Relaxed structures: amorphous SiO2/HfO2 with an oxide layer of 50% Ge and 50% Tb

Each slab has the added oxide between SiO2 below and HfO2 above. Learned potentials melted, quenched and relaxed it. DFT then relaxed only its middle, for up to 12 steps.

A slab (Ge4Hf24O110Si24Tb4), relaxed in r2SCAN:
166
Lattice="10.5 0 0 0 10.5 0 0 0 29" pbc="T T F"
O 0.666 5.363 5.097
O 9.705 2.914 5.179
O 4.953 0.424 5.537
O 2.442 7.147 5.466
O 10.183 0.298 5.606
O 7.594 1.298 5.617
O 0.193 8.203 5.703
O 2.316 9.972 5.703
Si 10.303 4.247 5.912
O 4.221 5.457 5.945
Si 0.956 6.766 5.92
Si 9.18 1.547 5.955
O 5.508 2.968 6.073
Si 6.073 1.426 6.219
O 6.653 5.391 6.21
O 4.506 8.368 6.165
Si 0.749 9.684 6.169
Si 3.874 9.891 6.24
O 9.153 5.271 6.371
Si 3.725 6.947 6.402
Si 5.353 4.503 6.59
O 0.578 3.699 7.233
Si 7.882 5.614 7.216
O 0.909 6.389 7.519
O 9.308 1.839 7.554
O 6.154 0.969 7.785
O 0.769 9.697 7.802
O 3.804 10.355 7.804
O 7.91 7.113 7.866
O 3.369 6.848 7.999
O 5.13 4.514 8.211
Si 10.492 2.656 8.329
O 7.689 4.542 8.437
O 1.204 1.643 8.707
Si 2.011 6.292 8.705
Si 4.909 0.551 8.754
Si 0.86 0.101 9.138
Si 6.328 4.736 9.277
O 2.287 4.858 9.437
Si 7.713 7.197 9.491
O 9.932 3.406 9.643
O 4.177 1.712 9.669
O 6.375 6.258 9.854
O 1.555 7.277 9.91
O 10.019 0.166 10.102
O 7.52 8.624 10.107
O 2.035 10.048 10.084
O 8.996 6.434 10.196
O 5.35 10.268 10.202
O 6.365 3.617 10.398
Si 2.542 4.497 11.014
Si 4.592 0.957 11.097
Si 10.225 3.431 11.218
O 3.925 3.805 11.365
O 1.312 3.549 11.487
Si 1.674 7.17 11.526
Si 9.855 0.456 11.714
Si 5.463 3.474 11.721
Si 2.149 10.006 11.7
Si 9.278 6.311 11.784
O 9.654 2.096 11.945
O 2.561 5.871 11.874
O 5.505 1.892 12.039
O 9.462 4.643 12.047
O 3.437 0.396 12.067
O 2.386 8.473 12.148
O 0.208 6.977 12.156
Tb 6.962 8.738 12.16
O 0.803 0.086 12.369
O 8.672 10.202 12.495
O 8.176 6.997 12.7
O 6.101 4.494 12.754
O 5.979 10.055 13.61
O 5.666 7.037 14.187
Tb 9.07 3.543 14.281
Ge 6.054 5.309 14.289
O 7.582 2.199 14.503
Tb 8.356 0.296 14.803
O 10.134 1.638 14.872
O 7.685 5.195 14.856
O 2.219 2.589 14.974
Si 5.311 10.395 15.034
O 4.794 4.578 15.23
O 4.825 1.393 15.31
O 4.119 9.391 15.557
O 9.648 8.881 15.751
Ge 1.041 1.711 15.871
O 10.117 4.994 15.875
Hf 3.893 2.952 16.034
Tb 8.72 6.816 16.034
Hf 4.951 7.521 16.03
O 6.574 9.899 16.034
O 1.34 0.081 16.499
O 3.244 6.72 16.452
O 6.5 6.403 16.896
O 2.237 4.181 17.223
O 8.621 0.539 17.398
O 0.418 2.442 17.405
O 2.994 1.721 17.487
Hf 10.226 9.651 17.509
O 5.351 3.272 17.617
Hf 3.195 10.151 17.642
Hf 0.025 4.445 17.702
O 8.493 3.52 17.816
Ge 2.917 5.657 17.764
O 5.026 8.522 17.855
O 8.419 8.506 17.892
O 1.589 8.699 17.995
Hf 6.799 4.598 18.106
O 9.196 5.984 18.144
Hf 6.854 9.991 18.102
O 5.064 0.457 18.165
O 4.381 5.622 18.706
O 1.48 6.078 18.783
Hf 8.891 1.896 19.073
O 10.45 0.616 19.209
Hf 1.697 1.939 19.236
Hf 5.125 2.125 19.313
O 2.693 0.254 19.447
O 7.104 0.978 19.433
Hf 5.182 7.287 19.439
Hf 8.472 7.282 19.44
Ge 1.569 7.722 19.502
O 6.855 6.059 19.56
O 10.454 3.33 19.722
O 6.653 3.456 19.813
O 10.364 8.246 19.807
O 6.808 8.634 19.829
O 3.349 3.062 19.855
O 3.287 8.095 19.867
O 1.581 2.107 21.49
O 5.083 2.104 21.486
O 8.582 2.108 21.485
O 1.589 7.357 21.472
O 5.083 7.356 21.483
O 8.583 7.358 21.476
O 1.589 4.632 21.675
O 5.086 4.632 21.675
O 8.586 4.635 21.673
O 1.587 9.887 21.669
O 5.088 9.883 21.682
O 8.585 9.885 21.676
Hf 3.337 3.516 21.969
Hf 6.836 3.518 21.965
Hf 10.335 3.52 21.97
Hf 3.335 8.769 21.961
Hf 6.837 8.77 21.966
Hf 10.336 8.773 21.955
Hf 1.585 0.852 23.07
Hf 5.087 0.855 23.071
Hf 8.586 0.857 23.069
Hf 1.589 6.109 23.058
Hf 5.088 6.103 23.066
Hf 8.587 6.108 23.061
O 3.336 2.149 23.445
O 6.834 2.149 23.44
O 10.329 2.152 23.447
O 3.331 7.401 23.436
O 6.839 7.398 23.438
O 10.337 7.403 23.426
O 3.338 4.958 23.491
O 6.837 4.957 23.489
O 10.338 4.963 23.489
O 3.332 10.206 23.49
O 6.839 10.207 23.497
O 10.338 10.208 23.486

A slab (Ge4Hf24O110Si24Tb4), relaxed in r2SCAN:
166
Lattice="10.5 0 0 0 10.5 0 0 0 30" pbc="T T F"
O 9.567 7.525 5.491
O 6.724 8.22 5.47
O 1.742 6.793 5.947
O 4.538 7.1 5.99
Si 8.147 7.855 6.259
Si 5.357 8.448 6.408
Si 0.199 6.823 6.469
O 7.968 3.675 6.639
O 10.166 5.298 6.719
Si 3.17 6.574 6.719
O 4.016 9.436 6.75
O 6.979 1.038 6.932
O 5.403 3.307 6.92
O 3.407 5.007 6.971
O 8.493 9.266 7.041
O 7.877 6.436 7.104
Si 6.842 2.643 7.267
Si 8.683 5.002 7.325
O 6.141 8.973 7.765
Si 7.304 10.127 7.753
Si 4.506 4.257 7.886
O 0.11 7.643 7.871
O 3.148 7.397 8.123
Si 3.329 9.028 8.198
O 1.824 9.548 8.448
O 5.345 5.358 8.8
O 6.963 2.756 8.877
O 3.683 3.305 8.897
O 8.854 4.557 8.898
Si 0.592 8.653 9.035
O 7.638 0.006 9.279
O 9.391 1.949 9.525
O 4.172 9.455 9.514
O 10.077 9.801 9.518
Si 8.342 3.196 9.631
Si 9.066 0.427 9.986
O 0.891 7.627 10.251
Si 5.306 5.822 10.362
Si 3.465 3.417 10.543
O 5.051 7.39 10.623
O 4.297 4.734 11.028
Si 4.462 8.871 10.989
O 3.895 1.962 11.146
O 6.711 5.652 11.15
O 8.064 3.354 11.192
O 1.996 3.746 11.189
O 9.313 0.406 11.584
O 5.335 10.163 11.589
Si 0.425 7.371 11.759
O 9.329 7.266 12.016
O 3.294 8.613 12.03
Si 4.737 1.054 12.196
O 1.162 6.052 12.36
O 10.285 3.731 12.514
Si 1.267 4.391 12.503
O 0.648 8.834 12.521
Si 8.702 3.593 12.648
Si 6.858 5.891 12.733
O 5.846 2.088 12.769
Si 10.124 10.201 12.803
O 8.089 4.969 13.246
O 7.102 7.444 13.184
Si 8.651 7.876 13.398
O 0.755 0.581 13.495
O 3.847 0.598 13.527
O 8.227 2.401 13.645
O 5.551 5.438 13.579
O 8.884 9.473 13.565
Tb 2.465 9.29 13.861
O 1.882 4.06 13.967
Si 6.711 2.131 14.143
O 9.266 7.221 14.717
O 6.347 0.757 14.932
O 6.257 3.275 15.224
Ge 5.792 4.941 15.248
Ge 4.625 0.492 15.263
Tb 1.379 1.843 15.344
O 1.961 7.61 15.515
O 4.418 9.27 15.535
O 9.728 1.749 15.821
Tb 2.009 5.364 15.779
O 1.54 10.124 15.872
O 3.584 1.59 16.032
O 4.321 5.535 15.999
O 7.026 5.898 16.126
Hf 8.896 7.014 16.629
Si 1.405 8.693 16.579
Tb 5.412 7.529 16.694
O 1.236 3.552 16.806
O 10.383 5.699 16.769
O 7.392 8.43 17.14
O 10.36 8.538 17.144
Ge 8.835 1.866 17.234
O 7.413 0.974 17.67
O 8.78 3.515 18.044
O 2.143 8.742 18.066
Hf 0.419 4.448 18.348
O 9.799 1.079 18.541
O 1.836 5.949 18.464
O 5.712 6.089 18.605
O 5.202 8.621 18.58
O 8.673 6.214 18.69
Hf 7.026 9.745 18.702
O 1.984 0.618 18.871
O 5.23 0.564 18.875
O 5.337 3.578 18.944
Hf 0.285 9.809 18.919
Hf 7.198 4.713 19.019
O 2.285 3.549 19.081
Hf 3.617 9.847 19.165
O 8.905 9.181 19.267
Ge 3.817 4.135 19.634
O 0.123 3.068 20.159
Hf 1.848 6.889 20.199
Hf 5.395 7.188 20.234
O 0.42 8.282 20.248
Hf 5.635 1.867 20.31
Hf 9.05 1.853 20.324
O 7.375 3.049 20.281
Hf 8.945 7.364 20.327
Hf 1.897 1.931 20.365
O 3.526 8.163 20.372
O 7.037 8.26 20.39
O 3.742 5.603 20.62
O 7.256 0.519 20.654
O 0.168 5.788 20.706
O 3.614 0.395 20.844
O 0.2 0.489 20.79
O 7.172 5.701 20.758
O 3.821 2.852 20.855
O 1.951 1.585 22.408
O 5.463 1.586 22.405
O 8.956 1.592 22.405
O 1.96 6.834 22.4
O 5.455 6.837 22.402
O 8.955 6.839 22.399
O 1.957 4.305 22.596
O 5.456 4.307 22.592
O 8.956 4.312 22.6
O 1.954 9.557 22.597
O 5.455 9.559 22.601
O 8.955 9.562 22.596
Hf 0.205 0.177 22.889
Hf 3.705 0.171 22.888
Hf 7.205 0.177 22.89
Hf 0.207 5.423 22.883
Hf 3.706 5.423 22.883
Hf 7.205 5.425 22.882
Hf 1.955 2.838 23.99
Hf 5.457 2.839 23.987
Hf 8.956 2.839 23.991
Hf 1.954 8.085 23.986
Hf 5.455 8.086 23.989
Hf 8.954 8.089 23.984
O 0.203 1.543 24.366
O 3.708 1.542 24.357
O 7.21 1.544 24.365
O 0.207 3.986 24.414
O 3.706 3.984 24.413
O 7.203 3.987 24.412
O 0.208 6.793 24.354
O 3.706 6.79 24.358
O 7.204 6.793 24.357
O 0.203 9.234 24.413
O 3.702 9.233 24.416
O 7.205 9.235 24.415

A slab (Ge4Hf24O110Si24Tb4), relaxed in r2SCAN:
166
Lattice="10.5 0 0 0 10.5 0 0 0 29" pbc="T T F"
O 8.241 4.316 5.052
O 5.349 4.508 5.184
O 0.232 5.026 5.171
O 10.277 2.437 5.573
O 2.716 5.594 5.585
O 0.695 7.567 5.641
Si 9.689 3.949 5.757
O 0.072 10.287 5.82
Si 6.854 4.629 5.867
O 8.18 1.117 6.014
Si 1.188 6.043 5.989
O 2.595 9.152 6
Si 3.985 4.705 6.11
O 5.634 1.477 6.233
O 3.477 3.138 6.348
Si 0.996 9.025 6.308
Si 9.772 1.103 6.372
O 6.851 6.189 6.376
O 5.046 8.304 6.813
Si 7.044 1.832 6.928
Si 4.295 1.884 7.046
O 6.988 3.467 7.018
Si 3.743 9.258 7.15
Si 5.669 6.847 7.316
O 3.729 0.395 7.363
O 9.613 4.097 7.385
O 4.532 5.652 7.36
O 0.929 5.877 7.6
O 0.747 9.041 7.919
O 9.845 1.242 8.023
O 7.288 1.22 8.425
O 4.702 2.615 8.43
Si 10.188 5.199 8.423
O 3.22 8.6 8.543
O 8.946 6.193 8.707
O 6.398 7.083 8.741
Si 8.709 1.441 9.152
Si 7.715 6.667 9.585
O 0.278 4.62 9.836
O 8.692 2.885 9.945
O 1.303 7.164 9.949
Si 2.682 7.964 9.888
Si 4.655 2.92 9.998
O 3.944 4.36 10.246
O 8.708 0.278 10.263
O 8.134 8.06 10.339
O 6.176 3.059 10.48
O 7.484 5.349 10.552
O 3.802 6.973 10.59
Si 7.571 3.733 10.774
O 4.023 1.741 10.874
Ge 0.899 5.803 10.934
Si 8.896 9.356 10.929
O 2.507 9.163 11.137
O 10.466 9.151 11.132
Si 3.757 5.518 11.34
O 10.057 6.358 11.885
Tb 4.207 10.433 11.851
O 2.227 5.338 11.955
Si 1.171 9.509 12.087
O 5.747 8.923 12.157
O 7.745 3.431 12.383
O 1.344 0.612 12.479
O 8.305 9.5 12.46
O 4.823 5.314 12.555
O 7.677 6.989 12.917
Si 7.101 8.528 12.887
Si 9.204 6.485 13.204
O 10.171 2.529 13.495
O 1.133 8.75 13.503
Si 0.577 1.227 13.82
Ge 8.739 3.47 13.756
O 9.231 5.106 14.049
O 4.095 7.415 14.087
O 4.05 10.233 14.056
Ge 4.79 5.795 14.253
O 10.157 0.05 14.431
O 9.706 7.512 14.358
O 6.713 8.754 14.514
Ge 4.932 8.822 14.614
Si 10.497 8.954 14.818
O 1.692 1.674 14.923
O 3.635 4.871 15.145
O 6.233 5.87 15.222
O 7.905 3.062 15.269
Tb 7.828 7.208 16.016
O 1.166 8.945 16.031
Tb 2.834 10.482 16.005
Tb 2.606 3.387 16.078
O 9.276 8.952 16.108
O 4.631 9.015 16.329
O 4.063 1.839 16.428
Si 7.873 3.848 16.677
O 8.761 5.208 16.74
O 6.455 3.934 17.533
Hf 10.446 8.954 17.743
O 1.141 0.416 17.816
O 0.899 3.648 17.845
O 8.692 3.018 17.862
O 1.024 7.005 17.908
O 6.369 7.154 17.896
O 6.208 0.112 18.072
O 3.754 3.799 18.094
O 9.053 7.312 18.116
O 3.674 -0.001 18.178
Hf 4.902 1.698 18.235
O 3.811 7.075 18.175
O 9.152 0.12 18.256
Hf 10.284 5.527 18.283
Hf 5.02 8.84 18.348
Hf 5.042 5.457 18.369
Hf 10.293 1.815 18.468
O 1.21 8.92 19.548
Hf 2.294 0.12 19.639
Hf 7.646 0.078 19.589
Hf 7.59 3.599 19.639
Hf 2.362 3.689 19.627
Hf 2.335 7.159 19.566
Hf 7.684 7.232 19.612
O 6.439 2.024 19.654
O 6.458 5.347 19.778
O 1.221 5.369 19.802
O 6.443 8.846 19.822
O 1.2 1.938 19.898
O 9.025 5.306 19.897
O 3.728 1.887 19.956
O 9.001 1.946 20.096
O 3.77 5.365 20.062
O 3.714 8.859 20.06
O 8.901 8.885 20.131
O 2.584 0.132 21.715
O 7.834 0.134 21.717
O 2.586 3.638 21.716
O 7.835 3.632 21.717
O 2.585 7.133 21.716
O 7.834 7.136 21.716
O 5.114 0.134 21.913
O 10.361 0.132 21.913
O 5.114 3.633 21.914
O 10.365 3.633 21.912
O 5.113 7.135 21.912
O 10.363 7.129 21.913
Hf 4.002 1.883 22.197
Hf 9.25 1.883 22.199
Hf 4 5.384 22.199
Hf 9.25 5.381 22.2
Hf 4 8.884 22.198
Hf 9.249 8.88 22.198
Hf 1.336 0.131 23.3
Hf 6.588 0.133 23.304
Hf 1.338 3.632 23.303
Hf 6.587 3.633 23.303
Hf 1.337 7.13 23.303
Hf 6.586 7.133 23.302
O 0.193 1.883 23.726
O 2.634 1.885 23.668
O 5.442 1.883 23.728
O 7.884 1.886 23.674
O 0.191 5.381 23.729
O 2.634 5.386 23.675
O 5.44 5.385 23.727
O 7.881 5.384 23.671
O 0.193 8.881 23.723
O 2.635 8.883 23.673
O 5.443 8.886 23.726
O 7.885 8.883 23.675

A slab (Ge4Hf24O110Si24Tb4), relaxed in r2SCAN:
166
Lattice="10.5 0 0 0 10.5 0 0 0 29" pbc="T T F"
O 6.974 1.133 5.103
O 1.548 0.157 5.327
O 4.211 0.313 5.284
O 9.504 0.503 5.293
O 8.792 3.213 5.293
Si 8.408 1.641 5.692
O 10.424 8.464 5.821
O 9.564 5.928 5.941
Si 5.689 0.572 5.954
Si 2.854 0.858 5.999
Si 0.152 10.073 5.987
O 3.076 2.492 6.074
Si 8.686 4.574 6.238
O 7.142 5.053 6.22
O 6.045 9.573 6.448
Si 9.586 7.378 6.718
O 4.683 4.481 6.837
O 8.088 7.968 6.817
O 5.433 1.809 6.99
Si 4.251 2.934 7.136
O 8.391 1.663 7.326
Si 5.97 5.375 7.283
O 5.741 6.997 7.362
Si 6.633 8.383 7.361
O 2.651 0.529 7.61
O 0.215 10.229 7.622
O 0.504 2.255 7.665
O 9.149 4.119 7.732
Si 9.465 2.589 8.128
Si 1.196 0.878 8.243
O 10.138 7.206 8.252
O 3.826 2.789 8.676
O 6.43 4.784 8.719
O 6.766 9.087 8.803
O 1.706 4.131 9.609
O 9.445 2.118 9.715
O 5.588 1.038 9.793
O 1.31 1.118 9.823
Si 3.22 3.671 9.865
Si 10.467 7.278 9.858
O 4.157 4.97 10.037
Si 6.25 10.05 10.023
Si 5.764 4.744 10.184
O 10.2 5.745 10.38
O 1.491 7.595 10.436
O 9.535 8.416 10.535
Si 0.185 1.844 10.787
O 7.661 10.337 10.765
Si 0.792 4.67 10.868
O 6.292 6.027 10.928
Si 5.094 1.973 11.038
O 6.015 3.331 10.985
O 5.098 9.374 10.962
O 3.56 2.654 11.124
O 0.247 3.305 11.503
Si 8.485 9.17 11.519
O 1.865 5.261 11.927
Ge 2.247 7.011 11.95
O 7.384 8.098 11.974
O 0.446 0.918 12.086
O 3.952 7.289 12.108
Si 7.047 6.551 12.215
Si 4.433 9.958 12.34
O 2.79 10.078 12.323
O 5.05 1.03 12.378
O 8.288 5.64 12.592
O 9.068 9.934 12.803
Si 1.614 0.435 13.118
O 6.187 6.541 13.615
O 1.708 7.383 13.569
O 4.85 9.128 13.682
Ge 4.542 7.169 13.857
O 9.613 7.777 13.941
O 2.306 1.564 13.994
Tb 3.497 3.403 14.119
Si 9.791 9.332 14.124
O 3.534 5.683 14.188
O 0.828 9.933 14.196
O 0.006 5.36 14.52
Hf 8.726 6.1 14.484
Ge 1.737 5.928 14.776
O 5.307 3.376 15.203
O 1.91 4.168 15.343
O 8.929 9.759 15.439
O 8.073 4.33 15.517
O 4.692 7.601 15.625
Tb 10.223 3.561 15.927
Tb 6.598 8.934 15.885
O 9.003 1.757 15.978
O 8.011 7.12 16.043
Tb 3.075 9.098 15.974
O 1.701 7.052 16.122
Ge 6.541 3.885 16.272
O 4.951 10.456 16.284
Si 8.937 0.361 16.716
O 6.331 5.232 17.433
O 7.553 10.312 17.423
O 6.384 2.649 17.591
O 10.127 5.346 17.576
O 2.837 0.014 17.714
O 10.258 0.098 17.682
Hf 4.755 1.245 17.803
O 3.13 2.515 17.889
O 0.086 2.794 17.903
O 3.178 5.427 17.944
O 6.52 7.912 17.941
O 3.268 7.978 17.884
Hf 8.465 6.707 17.983
O 10.152 7.857 18.002
Hf 1.373 6.548 18.139
Hf 4.854 6.567 18.266
Hf 1.393 1.341 18.393
O 5.031 10.353 19.218
O 8.249 5.136 19.273
Hf 6.655 3.776 19.422
Hf 3.182 3.964 19.408
Hf 10.021 3.997 19.398
Hf 6.874 9.352 19.445
Hf 3.164 9.223 19.459
Hf 10.109 9.288 19.465
O 1.31 5.057 19.56
O 5.002 5.103 19.658
O 4.928 2.546 19.81
O 1.521 7.813 19.813
O 8.359 7.818 19.799
O 1.364 10.367 19.772
O 8.496 10.351 19.832
O 8.39 2.726 19.897
O 4.81 7.828 19.906
O 1.519 2.565 19.959
O 3.162 3.731 21.534
O 6.674 3.729 21.537
O 10.17 3.731 21.537
O 3.166 8.979 21.529
O 6.674 8.979 21.531
O 10.169 8.979 21.53
O 3.165 1.202 21.729
O 6.67 1.201 21.726
O 10.167 1.203 21.732
O 6.666 6.449 21.726
O 10.166 6.45 21.73
O 3.168 6.451 21.73
Hf 1.416 2.318 22.02
Hf 4.917 2.316 22.013
Hf 8.419 2.32 22.018
Hf 1.416 7.565 22.011
Hf 4.918 7.566 22.014
Hf 8.417 7.567 22.012
Hf 3.166 4.979 23.121
Hf 6.667 4.982 23.12
Hf 10.166 4.98 23.123
Hf 3.166 10.227 23.116
Hf 6.669 10.23 23.116
Hf 10.167 10.227 23.117
O 1.416 0.873 23.547
O 4.918 0.875 23.539
O 8.416 0.877 23.546
O 1.419 3.683 23.497
O 4.914 3.684 23.485
O 8.422 3.685 23.495
O 1.415 6.127 23.544
O 4.918 6.127 23.547
O 8.413 6.128 23.544
O 1.419 8.93 23.486
O 4.918 8.934 23.485
O 8.42 8.934 23.487

A slab (Ge4Hf24O110Si24Tb4), relaxed in r2SCAN:
166
Lattice="10.5 0 0 0 10.5 0 0 0 29" pbc="T T F"
O 3.003 5.303 5.126
O 2.218 7.992 5.159
O 0.328 6.162 5.359
O 0.389 10.054 5.396
O 3.007 0.001 5.689
O 3.948 2.685 5.679
Si 1.937 6.441 5.664
O 8.006 0.011 5.817
O 5.602 4.932 5.906
O 9.13 8.247 5.885
Si 1.809 9.397 5.921
Si 4.059 4.326 5.972
O 8.254 5.712 6.123
Si 9.542 6.713 6.237
Si 9.46 9.825 6.18
Si 3.913 1.186 6.398
O 5.473 0.71 6.554
Si 6.841 5.403 6.903
Si 6.946 0.243 7.06
O 2.064 6.485 7.289
O 3.537 4.511 7.452
O 1.465 8.93 7.484
O 6.519 6.773 7.726
O 9.767 10.467 7.67
O 3.166 1.264 7.844
O 10.076 6.903 7.763
O 6.835 9.361 7.93
O 7.665 1.368 8.011
O 7.048 4.171 7.958
Si 1.074 7.456 8.124
Si 9.141 1.09 8.686
Si 6.793 7.977 8.785
O 10.055 2.446 8.922
Si 3.412 4.516 9.045
Si 3.956 0.959 9.235
O 5.384 1.761 9.219
Si 6.232 3.302 9.152
O 4.12 9.854 9.216
O 2.111 3.552 9.293
O 4.89 4.136 9.581
O 1.206 7.561 9.708
O 3.172 5.916 9.79
O 5.54 7.861 9.794
O 8.077 7.851 9.782
Si 0.636 3.234 9.89
O 8.824 0.491 10.169
O 7.325 3.047 10.247
O 10.456 4.649 10.29
Si 4.581 8.944 10.48
O 3.162 1.244 10.624
Si 2.343 6.946 10.69
O 3.308 8.162 11.174
O 0.887 2.443 11.304
Si 8.343 7.742 11.386
O 0.634 10.279 11.377
O 5.31 9.901 11.55
Si 9.564 0.09 11.576
Ge 1.836 1.023 11.725
Tb 6.819 1.627 11.738
Si 0.042 5.46 11.691
O 9.515 6.69 11.691
O 1.539 6.131 11.854
O 8.782 9.219 11.965
O 7.034 7.233 12.18
O 9.221 1.362 12.573
O 7.423 3.365 12.848
O 10.228 4.418 12.907
O 5.007 2.099 12.986
O 4.665 6.495 13.173
O 2.386 0.572 13.317
Ge 9.034 3.15 13.252
Si 6.214 6.914 13.536
Tb 4.802 10.391 13.614
O 3.51 4.202 13.804
O 6.996 0.259 13.856
Si 4.493 2.969 14.226
Si 3.591 5.79 14.225
O 6.078 8.365 14.337
O 6.953 5.914 14.55
O 2.296 6.676 14.639
O 9.041 8.534 14.795
Ge 7.544 9.388 14.778
O 8.995 3.225 15.002
O 3.787 1.811 15.201
O 3.778 9.662 15.353
Hf 2.154 0.391 15.476
O 5.495 3.44 15.461
O 0.844 1.891 15.626
O 4.43 5.869 15.628
Tb 0.133 7.538 15.831
Ge 10.124 2.904 16.243
O 1.314 9.24 16.238
Hf 6.314 5.209 16.32
Tb 3.695 7.81 16.374
O 7.2 9.747 16.459
O 2.812 3.893 16.745
O 0.264 4.509 16.966
Hf 4.303 2.589 17.102
O 8.129 5.045 17.183
O 1.901 6.575 17.318
Si 1.815 4.934 17.381
O 2.812 0.968 17.473
O 9.264 2.069 17.52
O 5.735 6.867 17.473
O 9.591 7.229 17.934
O 5.831 1.409 18.022
O 5.651 4.004 17.968
Hf 7.187 10.37 18.259
O 3.412 8.487 18.563
Hf 9.119 5.14 18.803
O 9.119 10.096 18.924
O 2.13 4.896 18.992
Hf 2.518 10.267 19.041
O 3.869 2.873 19.263
O 6.478 8.942 19.306
Hf 2.241 7.012 19.444
Hf 5.869 7.119 19.382
Hf 9.371 1.896 19.465
Hf 6.07 2.749 19.52
O 0.03 3.583 19.479
O 7.937 3.58 19.545
Hf 9.666 8.25 19.573
O 1.058 8.808 19.573
Hf 2.01 3.045 19.842
O 0.897 1.169 19.876
O 7.688 6.314 19.915
O 7.459 1.158 20.015
O 0.315 6.354 20.042
O 3.894 0.476 20.134
O 4.08 6.328 20.062
O 2.299 2.224 21.673
O 5.795 2.225 21.67
O 9.297 2.227 21.671
O 2.299 7.472 21.657
O 5.802 7.476 21.656
O 9.305 7.473 21.654
O 5.8 4.946 21.849
O 2.302 4.943 21.856
O 9.301 4.945 21.854
O 2.3 10.197 21.861
O 5.799 10.199 21.865
O 9.302 10.199 21.858
Hf 0.552 6.06 22.137
Hf 4.051 6.062 22.136
Hf 7.551 6.063 22.135
Hf 0.55 0.813 22.152
Hf 4.049 0.814 22.157
Hf 7.551 0.814 22.154
Hf 2.3 8.721 23.245
Hf 5.801 8.723 23.246
Hf 9.302 8.722 23.242
Hf 2.301 3.478 23.255
Hf 5.8 3.481 23.25
Hf 9.299 3.479 23.253
O 0.546 2.179 23.627
O 4.052 2.183 23.63
O 7.548 2.185 23.626
O 0.55 7.424 23.613
O 4.054 7.429 23.608
O 7.553 7.43 23.608
O 0.551 4.622 23.67
O 4.052 4.627 23.671
O 7.547 4.628 23.669
O 0.55 9.866 23.674
O 4.047 9.87 23.68
O 7.553 9.871 23.675
